Relaxed structures from a DFT study of these cases:
- an O vacancy with added N near the interface of amorphous SiO2 on amorphous InGaZnO4 (model 2)
- an O vacancy near the interface of amorphous SiO2 on amorphous InGaZnO4 (model 2)

They can include metastable forms and reference structures, such as a clean host or a free molecule. Learned potentials proposed many of the starting structures, and made any amorphous part.

A periodic cell (Ga20In20NO149Si35Zn20, charge +1), relaxed in r2SCAN:
245
Lattice="11 0 0 0 11 0 0 0 26.7144" pbc="T T T"
In 10.923 8.919 0.134
O 3.519 9.03 0.172
Zn 9.057 1.118 0.262
O 6.979 1.464 0.25
Zn 10.723 3.545 0.561
O 7.242 3.963 0.57
O 6.571 6.888 0.679
O 6.765 9.493 0.847
Zn 5.816 0.148 0.888
O 9.73 10.477 1.048
Ga 2.511 10.501 1.11
Zn 2.671 7.522 1.241
N 9.557 7.737 1.596
Zn 2.32 2.53 1.691
O 3.936 6.156 1.66
O 4.198 0.065 1.785
O 9.498 2.466 1.752
O 9.06 6.245 1.793
O 1.426 9.147 1.844
O 1.019 4.076 1.954
O 1.603 0.829 2.177
In 8.311 9.323 2.39
Zn 10.568 0.733 2.465
In 7.811 3.341 2.624
In 5.667 6.678 2.569
Zn 10.869 7.055 2.748
O 3.426 3.24 3.049
O 1.662 6.886 3.053
In 2.868 5.198 3.199
O 6.538 1.985 3.444
Ga 4.617 10.303 3.444
O 6.77 5.077 3.532
O 7.331 7.662 3.534
O 8.936 10.924 3.569
Ga 1.776 8.691 3.692
O 3.654 8.757 3.684
O 6.421 10.201 3.733
In 0.103 3.655 3.76
Ga 8.467 6.1 3.771
Zn 4.768 2.388 4.091
O 9.153 4.242 4.103
O 0.159 1.698 4.243
Zn 1.943 0.907 4.295
O 4.451 6.239 4.404
O 3.89 0.602 4.526
Ga 7.353 0.693 4.522
O 10.019 6.821 4.516
O 0.99 10.08 4.641
O 1.526 4.682 5.091
Zn 10.108 0.157 5.161
Zn 6.865 8.691 5.195
Ga 5.759 5.138 5.298
Ga 3.754 7.692 5.47
O 4.563 3.676 5.621
O 1.836 7.83 5.572
O 8.674 1.442 5.657
O 5.041 9.002 6.001
O 6.627 6.714 6.128
O 8.321 9.619 6.094
O 6.23 0.945 6.235
O 2.351 1.84 6.248
Ga 2.752 3.659 6.156
In 0.266 6.367 6.173
O 7.092 4.205 6.322
In 9.096 3.299 6.432
In 4.351 0.047 6.538
Ga 1.113 9.517 6.486
O 10.985 0 6.929
O 9.55 5.313 7.004
O 3.984 6.643 7.026
Zn 7.928 0.432 7.335
Zn 6.199 2.706 7.254
Ga 7.759 5.798 7.284
O 2.701 9.93 7.294
Ga 0.909 1.501 7.415
O 10.887 8.34 7.434
O 10.929 3.053 7.456
Zn 5.567 7.7 7.534
Ga 9.061 8.857 7.57
O 2.764 4.129 7.927
O 8.068 2.306 8.134
O 1.064 6.108 8.204
O 8.241 7.389 8.31
Ga 2.974 5.982 8.383
O 4.465 0.627 8.586
Zn 0.209 4.43 8.812
O 8.386 10.125 8.789
Zn 3.373 2.505 8.851
O 5.41 3.085 8.965
O 7.216 5.235 9.019
O 1.705 1.425 9.073
O 5.427 8.74 9.056
Ga 0.666 7.836 9.236
In 3.555 9.73 9.193
O 2.583 7.749 9.538
Ga 8.626 2.71 9.823
O 4.199 5.777 9.796
Ga 8.732 6.171 9.794
Ga 5.678 4.659 9.891
O 0.507 9.59 10.024
O 9.984 1.505 10.141
Zn 9.823 10.57 10.053
O 9.509 4.391 10.152
O 10.329 7.086 10.232
In 7.027 8.945 10.322
In 5.316 1.367 10.421
Ga 0.719 1.958 10.505
O 3.708 2.641 10.827
O 1.052 3.809 10.762
O 7.369 2.148 11.094
Ga 3.716 7.08 11.133
O 3.486 10.594 11.069
O 7.878 7.108 11.153
O 6.091 10.631 11.298
O 8.721 9.729 11.534
Ga 2.75 3.909 11.635
O 5.931 4.734 11.717
In 1.568 10.097 11.742
Zn 10.568 4.657 11.913
O 5.316 7.874 11.862
O 0.92 1.091 12.09
O 2.997 5.672 12.215
In 9.659 7.931 12.244
O 2.713 8.252 12.272
In 7.606 0.38 12.469
Zn 6.936 3.387 12.663
O 10.788 6.287 12.835
In 6.691 6.403 12.76
In 4.39 9.641 12.764
Zn 1.47 7.035 13.168
O 0.309 9.048 13.289
O 2.566 3.408 13.397
O 6.165 1.847 13.472
O 8.087 4.737 13.514
O 10.343 3.464 13.588
O 9.011 0.725 13.826
O 8.166 7.566 13.814
O 2.45 10.47 13.796
In 0.936 2.088 13.882
O 5.636 10.478 14.162
In 3.454 5.054 14.253
O 5.271 6.197 14.387
Si 1.142 9.837 14.48
Si 9.177 4.096 14.562
Si 5.608 0.992 14.745
O 0.176 0.055 14.987
O 2.166 6.485 15.07
Si 9.533 10.973 15.127
O 4.144 1.506 15.226
Si 8.164 8.096 15.342
O 8.959 9.489 15.304
O 8.302 3.012 15.395
O 4.023 8.218 15.596
O 1.627 2.46 15.719
O 9.847 5.006 15.747
Si 5.293 7.212 15.688
O 1.431 8.895 15.75
O 6.596 8.124 15.777
O 6.6 1.145 16.029
Si 2.52 7.748 16.046
Si 3.15 2.387 16.13
O 3.866 3.958 16.133
O 9.194 0.775 16.476
Si 7.992 1.847 16.466
O 8.87 7.233 16.492
O 5.081 6.196 16.934
Si 9.38 5.826 17.073
Si 4.633 4.72 17.407
O 2.548 7.5 17.627
O 3.142 1.927 17.665
O 5.896 3.856 17.834
O 8.198 5.064 17.878
O 7.985 2.414 17.972
O 10.526 6.149 18.167
O 0.719 0.754 18.419
Si 7.382 3.81 18.482
O 3.602 4.808 18.62
Si 1.993 1.746 18.783
Si 2.563 7.894 19.197
O 1.364 3.157 19.257
O 9.838 9.756 19.292
O 2.979 9.429 19.471
Si 10.834 0.03 19.585
Si 10.833 6.528 19.72
O 1.113 7.507 19.771
O 2.87 1.062 19.964
O 3.633 7.009 20.006
O 7.344 3.8 20.089
Si 3.766 5.414 20.123
O 9.908 1.111 20.388
O 0.099 5.125 20.511
O 9.675 7.405 20.461
Si 2.545 10.586 20.53
Si 9.273 8.966 20.639
O 0.948 10.484 20.645
Si 1.229 3.966 20.653
O 5.223 5.164 20.691
O 2.628 4.708 21.016
O 7.683 9.024 21.02
Si 6.495 4.428 21.315
Si 9.385 0.564 21.831
O 0.963 2.852 21.797
O 9.812 9.951 21.877
O 7.763 0.512 21.958
O 3.192 10.485 21.98
O 7.388 5.529 22.058
O 5.944 3.28 22.307
Si 7.227 9.988 22.274
O 5.637 9.858 22.384
O 10.032 1.492 22.981
Si 4.381 10.624 23.038
Si 0.45 2.256 23.196
O 9.587 4.955 23.349
O 4.873 1.123 23.379
Si 8.233 5.862 23.382
O 8.834 7.376 23.357
Si 5.334 2.639 23.635
O 7.826 9.689 23.769
O 1.388 1.222 24.043
O 3.985 3.385 24.206
O 0.446 3.479 24.245
O 0.877 6.018 24.304
Si 8.854 8.609 24.402
O 3.833 9.962 24.403
Si 10.723 4.888 24.471
O 7.39 5.566 24.705
O 6.467 2.771 24.807
O 3.161 7.374 24.812
O 10.272 9.112 24.914
Si 2.013 6.38 25.398
O 5.553 8.367 25.399
Si 3.959 8.681 25.37
Si 1.216 1.253 25.667
Si 3.463 3.54 25.725
O 8.123 8.039 25.791
O 2.725 4.965 25.901
O 10.104 4.899 25.998
O 10.798 1.821 26.224
O 2.393 2.36 26.26
O 1.527 10.794 26.273
Si 6.355 2.897 26.417
Si 6.68 8.245 26.521
In 8.198 5.736 26.559
O 1.274 7.134 26.629
O 4.757 3.211 26.705

A periodic cell (Ga20In20NO149Si35Zn20, charge +1), relaxed in r2SCAN:
245
Lattice="11 0 0 0 11 0 0 0 26.7144" pbc="T T T"
O 1.308 7.056 0.025
Zn 8.877 1.113 0.218
O 6.906 1.504 0.165
O 3.548 9.077 0.217
In 10.978 9.104 0.19
Zn 10.527 3.35 0.495
O 7.241 4.022 0.53
O 6.684 6.979 0.823
O 6.775 9.594 0.844
Zn 5.751 0.219 0.883
O 9.657 10.59 1.024
Ga 2.505 10.522 1.131
Zn 0.449 5.944 1.363
Zn 2.864 7.73 1.622
O 9.308 2.449 1.727
Zn 2.258 2.564 1.65
O 3.925 6.106 1.686
O 4.156 0.16 1.801
O 0.817 4.047 1.82
O 9.533 6.57 1.784
N 9.95 8.05 1.875
O 1.436 9.162 1.851
O 1.485 0.865 2.069
In 8.311 9.428 2.393
Zn 10.424 0.852 2.458
In 7.715 3.485 2.666
In 5.604 6.825 2.681
O 1.398 6.678 2.913
O 3.204 3.233 3.124
O 4.13 8.451 3.235
In 2.906 5.261 3.303
O 6.456 2.044 3.43
Ga 0.438 8.255 3.395
Ga 4.635 10.181 3.388
O 6.612 5.085 3.481
O 7.495 7.681 3.52
O 8.888 0.04 3.562
Ga 8.867 6.393 3.668
O 6.447 10.241 3.725
In 0.152 3.684 3.819
O 9.26 4.555 3.781
Zn 4.627 2.32 4.023
Zn 1.795 0.59 4.053
O 0.184 1.709 4.242
O 3.728 0.439 4.427
Ga 7.297 0.774 4.512
O 4.395 6.174 4.502
O 0.651 9.855 4.48
O 10.228 7.227 4.6
Zn 10.036 0.128 5.17
O 1.545 4.655 5.156
Ga 5.814 5.087 5.229
Zn 6.858 8.712 5.167
Ga 3.691 7.679 5.426
O 1.844 7.782 5.55
O 4.585 3.614 5.614
O 8.643 1.484 5.67
O 4.957 9.023 5.865
O 6.623 6.721 6.084
O 8.291 9.648 6.119
O 6.162 0.946 6.199
Ga 2.801 3.626 6.195
In 0.319 6.37 6.209
O 7.128 4.171 6.286
Ga 1.102 9.418 6.341
O 2.518 1.8 6.41
In 4.234 0.105 6.485
In 9.117 3.22 6.644
O 9.56 5.273 6.783
O 0.041 10.959 6.839
O 3.975 6.695 7.041
Zn 6.146 2.719 7.198
Ga 7.792 5.8 7.199
Zn 7.828 0.38 7.336
O 2.639 9.933 7.253
Ga 0.984 1.388 7.425
O 10.901 8.337 7.449
O 0.008 2.967 7.498
Zn 5.574 7.726 7.45
Ga 9.077 8.842 7.562
O 2.725 4.147 7.981
O 8.021 2.238 8.205
O 1.083 6.116 8.227
O 8.329 7.319 8.251
Ga 3.002 6.071 8.409
O 4.473 0.597 8.572
Zn 0.716 4.26 8.749
Zn 3.381 2.447 8.845
O 8.361 10.078 8.798
O 5.384 3.086 8.927
O 7.228 5.215 8.937
O 5.444 8.742 8.99
O 1.703 1.378 9.121
In 3.556 9.708 9.143
Ga 0.638 7.831 9.243
O 2.574 7.756 9.561
Ga 5.701 4.662 9.845
O 4.222 5.79 9.803
Ga 8.735 6.107 9.784
Ga 8.597 2.679 9.897
O 0.445 9.559 10.065
Zn 9.763 10.542 10.093
O 9.957 1.469 10.172
O 10.325 7.04 10.244
O 9.368 4.347 10.314
In 6.991 8.914 10.331
In 5.333 1.348 10.396
Ga 0.688 1.914 10.532
O 1.06 3.776 10.74
O 3.72 2.605 10.826
O 3.462 10.538 11.04
O 7.323 2.079 11.128
O 7.864 7.083 11.117
Ga 3.719 7.062 11.159
O 6.047 10.598 11.308
Ga 2.76 3.866 11.64
O 8.672 9.7 11.567
O 5.968 4.714 11.673
In 1.561 10.07 11.736
Zn 10.52 4.643 11.909
O 5.324 7.866 11.855
O 0.918 1.07 12.118
O 3.005 5.632 12.213
In 9.659 7.903 12.216
O 2.718 8.218 12.305
In 7.536 0.32 12.534
Zn 6.941 3.37 12.659
In 6.704 6.375 12.741
O 10.784 6.262 12.849
In 4.384 9.639 12.755
Zn 1.457 7.013 13.179
O 0.305 9.033 13.286
O 2.568 3.377 13.405
O 6.148 1.873 13.523
O 8.076 4.711 13.55
O 10.344 3.446 13.612
O 8.977 0.708 13.848
O 8.175 7.538 13.799
O 2.452 10.457 13.794
In 0.933 2.072 13.907
O 5.66 10.488 14.144
In 3.449 5.033 14.255
O 5.269 6.177 14.364
Si 1.14 9.824 14.471
Si 9.179 4.077 14.586
Si 5.608 0.991 14.775
O 0.17 0.042 14.983
O 2.17 6.463 15.087
Si 9.526 10.954 15.135
O 4.138 1.466 15.274
Si 8.168 8.073 15.325
O 8.969 9.461 15.303
O 8.32 2.995 15.44
O 4.028 8.208 15.569
O 1.634 2.447 15.746
Si 5.297 7.199 15.659
O 6.595 8.117 15.744
O 1.432 8.882 15.741
O 9.859 4.994 15.765
Si 2.529 7.743 16.037
O 6.601 1.127 16.061
O 3.878 3.944 16.144
Si 3.155 2.377 16.16
O 9.193 0.742 16.497
Si 7.998 1.824 16.495
O 8.848 7.211 16.492
O 5.096 6.189 16.913
Si 9.385 5.819 17.083
Si 4.65 4.721 17.407
O 2.578 7.528 17.623
O 3.155 1.947 17.705
O 5.908 3.857 17.851
O 8.222 5.044 17.901
O 7.984 2.391 18.005
O 10.522 6.176 18.182
O 0.742 0.779 18.465
Si 7.394 3.799 18.5
O 3.627 4.837 18.628
Si 2.015 1.771 18.828
Si 2.578 7.934 19.188
O 1.386 3.183 19.301
O 9.86 9.785 19.34
O 2.989 9.469 19.472
Si 10.86 0.055 19.63
Si 10.851 6.567 19.726
O 1.121 7.557 19.754
O 2.89 1.091 20.018
O 3.639 7.05 20.008
O 7.355 3.814 20.111
Si 3.797 5.459 20.123
O 9.931 1.139 20.428
O 0.139 5.177 20.529
O 9.704 7.433 20.5
Si 2.571 10.605 20.561
Si 1.264 4.017 20.681
O 5.267 5.245 20.684
Si 9.305 8.993 20.687
O 0.973 10.51 20.692
O 2.674 4.745 21.032
O 7.719 9.037 21.084
Si 6.497 4.452 21.323
Si 9.402 0.598 21.869
O 0.974 2.936 21.851
O 9.838 9.987 21.925
O 7.782 0.531 22.009
O 3.238 10.466 22.002
O 7.4 5.508 22.125
O 5.873 3.299 22.269
Si 7.268 10.001 22.337
O 5.682 9.847 22.447
O 10.032 1.552 23.009
Si 4.415 10.616 23.071
Si 0.45 2.31 23.227
O 4.901 1.121 23.399
O 9.59 4.986 23.44
Si 8.232 5.89 23.442
O 8.837 7.403 23.413
Si 5.306 2.659 23.615
O 7.874 9.722 23.84
O 1.394 1.25 24.035
O 3.934 3.359 24.193
O 0.44 3.507 24.318
O 0.9 6.053 24.371
O 3.881 9.957 24.443
Si 10.747 4.931 24.535
Si 8.901 8.632 24.462
O 6.447 2.88 24.765
O 7.397 5.633 24.776
O 3.166 7.398 24.887
O 10.338 9.097 24.955
Si 3.99 8.692 25.436
Si 2.058 6.378 25.467
O 5.578 8.326 25.473
Si 1.189 1.231 25.653
Si 3.439 3.514 25.719
O 2.727 4.942 25.919
O 8.186 8.089 25.884
O 10.145 4.966 26.096
O 10.729 1.736 26.159
O 2.354 2.349 26.265
O 1.528 10.776 26.252
Si 6.338 2.969 26.378
In 8.211 5.819 26.625
Si 6.716 8.297 26.589
O 4.736 3.214 26.692

A periodic cell (Ga20In20NO149Si35Zn20, charge +2, net moment 1 μB), relaxed in r2SCAN:
245
Lattice="11 0 0 0 11 0 0 0 26.7144" pbc="T T T"
O 1.294 6.973 0.044
In 0.059 9.13 0.062
Zn 8.944 1.065 0.232
O 6.941 1.321 0.169
O 3.558 9.075 0.189
Zn 10.63 3.382 0.535
O 7.192 3.831 0.571
O 6.716 6.828 0.725
O 6.823 9.415 0.916
Zn 5.825 0.04 0.961
O 9.726 10.502 1.062
Ga 2.54 10.553 1.15
Zn 2.75 7.623 1.304
Zn 0.088 6.182 1.611
N 9.877 7.914 1.56
O 9.441 2.368 1.732
Zn 2.276 2.625 1.661
O 3.989 6.24 1.712
O 4.205 0.054 1.848
O 1.439 9.178 1.809
O 0.87 4.167 1.887
O 9.16 5.519 1.935
O 1.585 0.899 2.134
In 8.391 9.316 2.424
Zn 10.538 0.791 2.471
In 5.763 6.674 2.593
In 7.9 3.442 2.656
O 1.43 6.79 2.922
O 3.344 3.335 3.035
In 2.902 5.33 3.28
O 6.565 2.064 3.436
O 7.449 7.68 3.474
Ga 4.553 10.23 3.511
O 6.849 5.118 3.601
O 8.911 10.956 3.579
Ga 8.656 6.111 3.726
Ga 1.51 8.535 3.651
O 3.465 8.748 3.686
O 6.381 10.211 3.728
In 0.178 3.687 3.815
Zn 4.743 2.419 3.977
O 0.166 1.704 4.237
Zn 1.912 0.851 4.25
O 9.234 4.155 4.313
O 4.493 6.301 4.423
O 3.851 0.628 4.494
Ga 7.295 0.722 4.504
O 9.972 6.937 4.643
O 0.855 10.036 4.593
O 1.589 4.705 5.091
Zn 10.081 0.136 5.157
Zn 6.89 8.676 5.169
Ga 5.804 5.171 5.292
Ga 3.696 7.764 5.444
O 1.766 7.811 5.527
O 4.601 3.688 5.563
O 8.65 1.397 5.69
O 5.016 9.065 5.917
Ga 2.805 3.661 6.132
O 8.304 9.631 6.106
O 6.195 0.98 6.222
In 0.205 6.393 6.186
O 6.625 6.763 6.153
O 2.386 1.845 6.264
In 9.073 3.324 6.39
O 7.087 4.249 6.364
In 4.293 0.113 6.519
Ga 1.078 9.511 6.454
O 10.995 0.027 6.902
O 3.928 6.738 7.017
Zn 6.159 2.735 7.219
O 9.543 5.312 7.18
O 2.682 9.919 7.25
Zn 7.89 0.426 7.33
Ga 7.74 5.836 7.324
Ga 0.909 1.532 7.394
O 10.906 3.062 7.404
Zn 5.528 7.77 7.491
O 10.872 8.371 7.464
Ga 9.044 8.868 7.583
O 2.836 4.148 7.892
O 7.993 2.319 8.127
O 1.056 6.113 8.194
Ga 2.957 6 8.363
O 8.206 7.43 8.363
O 4.418 0.667 8.58
Zn 0.019 4.51 8.724
Zn 3.37 2.528 8.84
O 8.371 10.156 8.787
O 5.395 3.099 8.956
O 7.178 5.261 9.05
O 5.412 8.805 9.019
O 1.697 1.483 9.063
Ga 0.654 7.852 9.244
In 3.518 9.742 9.172
O 2.565 7.775 9.538
Ga 8.578 2.709 9.825
O 4.166 5.789 9.793
Ga 8.708 6.178 9.82
Ga 5.647 4.682 9.916
O 0.495 9.61 10.033
O 9.964 1.526 10.094
Zn 9.808 10.587 10.059
O 9.469 4.388 10.167
O 10.323 7.082 10.239
In 7.01 8.934 10.309
In 5.272 1.327 10.448
Ga 0.686 2.007 10.49
O 3.735 2.716 10.794
O 1.035 3.836 10.778
O 7.325 2.137 11.085
Ga 3.702 7.096 11.13
O 3.492 10.636 11.051
O 7.875 7.122 11.178
O 6.08 10.61 11.309
O 8.708 9.741 11.527
Ga 2.722 3.951 11.628
O 5.91 4.745 11.735
In 1.566 10.134 11.739
O 5.312 7.878 11.841
Zn 10.556 4.651 11.922
O 0.905 1.123 12.066
O 2.981 5.702 12.227
In 9.648 7.962 12.257
O 2.715 8.288 12.26
In 7.58 0.369 12.492
Zn 6.926 3.391 12.665
O 10.807 6.311 12.794
In 6.69 6.41 12.777
In 4.393 9.649 12.758
Zn 1.482 7.066 13.181
O 0.317 9.053 13.289
O 2.601 3.401 13.378
O 6.152 1.854 13.469
O 8.096 4.734 13.498
O 10.354 3.478 13.595
O 9.008 0.734 13.819
O 8.182 7.559 13.828
O 2.442 10.502 13.779
In 0.951 2.095 13.877
O 5.646 10.488 14.154
In 3.461 5.055 14.262
O 5.273 6.208 14.392
Si 1.145 9.855 14.477
Si 9.177 4.102 14.566
Si 5.607 1 14.752
O 0.176 0.074 14.975
O 2.171 6.504 15.054
Si 9.532 10.987 15.123
O 4.143 1.51 15.227
O 8.967 9.499 15.294
O 8.303 3.022 15.4
Si 8.175 8.104 15.355
O 4.031 8.23 15.594
O 1.641 2.493 15.708
O 9.844 5.03 15.735
Si 5.3 7.224 15.696
O 1.446 8.915 15.744
O 6.604 8.134 15.778
O 6.603 1.157 16.029
Si 2.527 7.761 16.044
Si 3.159 2.397 16.138
O 3.877 3.966 16.143
O 9.196 0.785 16.473
Si 7.995 1.858 16.475
O 8.883 7.252 16.51
O 5.085 6.208 16.938
Si 9.393 5.837 17.078
Si 4.651 4.729 17.417
O 2.551 7.493 17.618
O 3.15 1.92 17.665
O 5.918 3.868 17.83
O 8.219 5.071 17.886
O 7.995 2.422 17.981
O 10.55 6.146 18.164
O 0.74 0.75 18.43
Si 7.399 3.822 18.492
O 3.635 4.805 18.643
Si 2.016 1.738 18.797
Si 2.577 7.891 19.19
O 1.395 3.153 19.269
O 9.869 9.741 19.296
O 2.981 9.43 19.451
Si 10.854 0.023 19.593
Si 10.856 6.518 19.72
O 1.134 7.497 19.776
O 2.898 1.052 19.976
O 3.656 7.017 19.999
O 7.355 3.822 20.101
Si 3.793 5.425 20.141
O 9.914 1.098 20.387
O 0.118 5.117 20.512
O 9.699 7.389 20.468
Si 2.564 10.573 20.53
Si 9.303 8.95 20.64
Si 1.257 3.968 20.657
O 5.247 5.195 20.734
O 0.967 10.491 20.662
O 2.65 4.718 21.029
O 7.715 8.994 21.026
Si 6.506 4.421 21.34
Si 9.393 0.55 21.829
O 0.985 2.857 21.807
O 9.831 9.94 21.882
O 7.774 0.483 21.974
O 3.22 10.43 21.976
O 7.406 5.478 22.141
O 5.928 3.245 22.289
Si 7.26 9.95 22.283
O 5.672 9.797 22.39
O 10.035 1.492 22.974
Si 4.412 10.561 23.028
Si 0.46 2.236 23.184
O 4.89 1.064 23.371
O 9.63 4.929 23.4
Si 8.273 5.835 23.442
O 8.881 7.346 23.399
Si 5.331 2.586 23.612
O 7.858 9.654 23.785
O 1.384 1.173 24.022
O 3.967 3.309 24.193
O 0.479 3.434 24.273
O 0.943 5.974 24.367
Si 8.91 8.597 24.418
O 3.886 9.881 24.396
Si 10.778 4.854 24.502
O 6.455 2.744 24.79
O 7.457 5.562 24.788
O 3.184 7.332 24.943
O 10.345 9.13 24.875
Si 4.021 8.649 25.414
Si 2.069 6.291 25.484
O 5.608 8.299 25.48
Si 1.183 1.215 25.635
Si 3.462 3.441 25.713
O 8.238 8.066 25.852
O 2.786 4.884 25.957
O 10.186 4.875 26.048
O 10.735 1.713 26.178
O 2.333 2.321 26.254
O 1.538 10.767 26.273
Si 6.326 2.777 26.401
Si 6.78 8.188 26.558
O 4.724 3.049 26.701
In 8.23 5.571 26.659

A periodic cell (Ga20In20NO149Si35Zn20, charge +3), relaxed in r2SCAN:
245
Lattice="11 0 0 0 11 0 0 0 26.7144" pbc="T T T"
O 4.534 2.857 0.004
In 10.97 9.223 0.043
O 1.449 7.026 0.058
O 3.769 9.149 0.102
O 6.652 0.995 0.185
Zn 8.734 0.945 0.261
Zn 10.471 3.27 0.477
O 6.987 3.585 0.648
Zn 5.427 10.494 0.611
O 7.066 6.528 0.664
O 6.638 9.024 1.052
O 9.613 10.487 1.117
Ga 2.394 10.694 1.224
Zn 2.997 7.749 1.326
N 9.644 7.871 1.372
Zn 0.667 6.003 1.506
O 9.206 2.344 1.64
Zn 2.157 2.703 1.66
O 4.281 6.356 1.697
O 9.748 6.702 1.683
O 4.101 0.095 1.832
O 0.665 4.104 1.809
O 1.428 9.205 1.765
O 1.437 1.003 2.143
Zn 10.403 0.918 2.513
In 8.25 9.388 2.501
In 6.048 6.722 2.615
In 7.713 3.277 2.767
O 1.776 6.869 2.83
O 3.356 3.43 2.891
In 3.178 5.409 3.326
O 6.395 1.961 3.541
Ga 4.546 10.344 3.493
O 8.845 0.023 3.604
Ga 1.595 8.633 3.618
O 6.873 5.091 3.702
O 7.706 7.585 3.701
O 3.499 8.844 3.677
O 6.363 10.133 3.772
In 0.143 3.977 3.898
Zn 4.598 2.453 4.003
O 10.49 6.201 4.129
O 0.119 1.92 4.217
O 9.08 3.96 4.228
Zn 1.821 0.985 4.325
Ga 8.669 5.914 4.4
O 4.624 6.462 4.423
O 3.784 0.675 4.526
Ga 7.229 0.684 4.62
O 0.853 10.119 4.566
Zn 10.071 0.281 5.145
O 1.699 4.814 5.108
Zn 6.827 8.671 5.28
Ga 5.728 5.207 5.381
Ga 3.691 7.844 5.436
O 4.466 3.812 5.469
O 1.755 7.894 5.453
O 8.58 1.418 5.732
O 4.982 9.102 5.997
In 0.343 6.403 6.108
O 8.315 9.581 6.101
Ga 2.765 3.748 6.224
O 6.163 0.945 6.313
O 2.295 1.946 6.263
O 9.198 5.653 6.318
O 6.51 6.786 6.26
In 8.973 3.334 6.398
Ga 1.036 9.623 6.445
O 6.965 4.232 6.459
In 4.247 0.137 6.564
O 10.965 0.143 6.887
O 3.828 6.724 6.965
O 2.645 9.929 7.259
Zn 7.929 0.437 7.403
Ga 0.804 1.685 7.393
Zn 6.201 2.662 7.382
O 10.847 3.299 7.359
Ga 7.637 5.864 7.395
O 10.876 8.416 7.402
Zn 5.379 7.774 7.57
Ga 9.035 8.853 7.6
O 2.732 4.21 7.997
O 8.075 2.345 8.166
O 0.951 6.135 8.155
Ga 2.913 6.086 8.407
O 8.329 7.346 8.373
O 4.352 0.691 8.611
O 8.366 10.122 8.807
Zn 3.329 2.555 8.907
Zn 0.337 4.424 8.932
O 1.588 1.606 9.043
O 5.362 3.117 9.029
O 7.245 5.221 9.106
O 5.372 8.813 9.081
Ga 0.619 7.911 9.23
In 3.47 9.773 9.202
O 2.519 7.758 9.493
O 4.242 5.888 9.756
Ga 8.602 2.756 9.873
Ga 5.659 4.694 9.945
Ga 8.768 6.193 9.89
O 0.517 9.677 10
Zn 9.784 10.589 10.098
O 9.949 1.532 10.169
O 9.539 4.421 10.169
O 10.349 7.153 10.291
In 6.96 8.938 10.402
In 5.251 1.379 10.48
Ga 0.675 1.983 10.571
O 1.038 3.845 10.809
O 3.651 2.649 10.874
O 7.334 2.182 11.113
O 3.458 10.631 11.078
Ga 3.746 7.093 11.162
O 7.875 7.121 11.209
O 6.063 10.66 11.316
O 8.689 9.742 11.558
Ga 2.73 3.926 11.706
O 5.893 4.767 11.764
In 1.544 10.124 11.769
O 5.336 7.912 11.878
Zn 10.562 4.675 11.991
O 0.92 1.122 12.139
O 3.026 5.69 12.232
O 2.71 8.268 12.237
In 9.648 7.966 12.316
In 7.574 0.398 12.505
Zn 6.917 3.411 12.693
In 6.697 6.415 12.822
In 4.367 9.666 12.79
O 10.789 6.316 12.874
Zn 1.477 7.061 13.187
O 0.324 9.066 13.309
O 6.157 1.865 13.488
O 2.526 3.458 13.46
O 8.089 4.746 13.529
O 10.333 3.464 13.619
O 9.005 0.703 13.842
O 2.466 10.466 13.809
O 8.168 7.575 13.866
In 0.928 2.105 13.959
O 5.652 10.493 14.154
In 3.458 5.091 14.302
O 5.269 6.248 14.417
Si 1.155 9.855 14.508
Si 9.167 4.101 14.594
Si 5.612 0.999 14.762
O 0.189 0.084 14.987
O 2.172 6.533 15.088
Si 9.544 10.968 15.144
O 4.149 1.518 15.229
O 9.018 9.469 15.346
O 8.291 3.015 15.416
Si 8.171 8.106 15.398
O 4.024 8.27 15.614
Si 5.295 7.267 15.721
O 1.654 2.459 15.788
O 9.846 5.015 15.764
O 6.598 8.179 15.81
O 1.428 8.927 15.787
O 6.609 1.131 16.039
O 3.893 3.979 16.149
Si 2.528 7.788 16.079
Si 3.187 2.403 16.164
O 9.21 0.777 16.487
Si 7.997 1.836 16.48
O 8.829 7.213 16.55
O 5.072 6.241 16.957
Si 9.414 5.825 17.108
Si 4.673 4.747 17.416
O 3.241 1.942 17.698
O 2.575 7.542 17.657
O 5.964 3.907 17.791
O 7.992 2.383 17.988
O 8.305 5.031 17.981
O 10.605 6.19 18.142
O 0.836 0.735 18.404
Si 7.419 3.788 18.495
O 3.665 4.791 18.653
Si 2.087 1.741 18.805
Si 2.623 7.901 19.235
O 9.943 9.745 19.241
O 1.423 3.14 19.27
Si 10.912 0.035 19.547
O 3.024 9.431 19.552
Si 10.892 6.527 19.706
O 1.19 7.473 19.826
O 2.943 1.064 20.011
O 3.718 7.012 20.008
O 7.306 3.712 20.098
Si 3.797 5.417 20.147
O 9.949 1.123 20.299
O 9.739 7.408 20.45
O 0.096 5.107 20.487
Si 1.25 3.976 20.639
Si 9.339 8.97 20.572
Si 2.579 10.6 20.587
O 0.979 10.528 20.676
O 5.213 5.123 20.792
O 7.74 9.007 20.906
O 2.623 4.75 21.025
Si 6.547 4.438 21.314
Si 9.38 0.591 21.723
O 7.761 0.524 21.822
O 0.979 2.888 21.814
O 7.523 5.609 21.847
O 9.809 9.981 21.826
O 5.663 9.867 22.142
Si 7.257 9.991 22.123
O 3.175 10.501 22.074
O 6.098 3.363 22.449
O 9.963 1.54 22.894
Si 4.493 10.585 22.966
Si 0.39 2.253 23.15
Si 8.261 5.995 23.209
O 8.93 7.463 23.324
O 4.997 1.077 23.357
O 9.544 5.005 23.384
Si 5.377 2.608 23.648
O 7.773 9.701 23.667
O 1.287 1.177 23.999
O 3.963 3.27 24.191
O 0.348 3.439 24.263
Si 8.883 8.727 24.342
O 7.206 5.736 24.404
O 4.19 9.806 24.353
Si 10.655 4.854 24.512
O 0.832 5.966 24.493
O 10.291 9.316 24.829
O 6.421 2.735 24.931
O 3.156 7.348 24.853
Si 4.141 8.55 25.342
Si 2.087 6.296 25.462
O 5.642 7.948 25.52
Si 1.062 1.205 25.604
Si 3.366 3.386 25.681
O 8.254 8.194 25.792
O 2.81 4.888 25.923
O 9.906 4.78 26.011
O 10.589 1.623 26.141
In 7.801 5.026 26.132
O 2.145 2.376 26.204
O 1.52 10.788 26.269
Si 6.111 2.484 26.511
Si 6.867 7.928 26.553
